Relaxed structures from a DFT study of gaseous SiFBr2I; name: dibromofluoroiodosilane

They can include metastable forms and fragments. An ion may have rearranged or come apart. Learned potentials proposed many of the starting structures.

The neutral form of SiFBr2I (2 Br, 1 F, 1 I and 1 Si atoms, singlet), relaxed in ωB97X-D3(BJ):
5
pbc="F F F"
Si 0.003 0.098 -0.049
F -0.132 1.27 -1.107
Br -1.206 0.616 1.688
Br 2.1 -0.06 0.516
I -0.765 -1.924 -1.048

The cation of SiFBr2I (2 Br, 1 F, 1 I and 1 Si atoms, charge +1, doublet), relaxed in ωB97X-D3(BJ):
5
pbc="F F F"
Si -0.096 0.282 0.02
F -0.194 1.372 -1.093
Br -1.32 0.631 1.714
Br 1.967 -0.348 0.376
I -0.356 -1.937 -1.017

The anion of SiFBr2I (2 Br, 1 F, 1 I and 1 Si atoms, charge -1, doublet), relaxed in ωB97X-D3(BJ):
5
pbc="F F F"
Si 0.192 -0.153 -0.018
F -0.062 1.003 -1.122
Br -1.157 0.538 1.695
Br 2.335 0.621 0.698
I -1.309 -2.009 -1.253
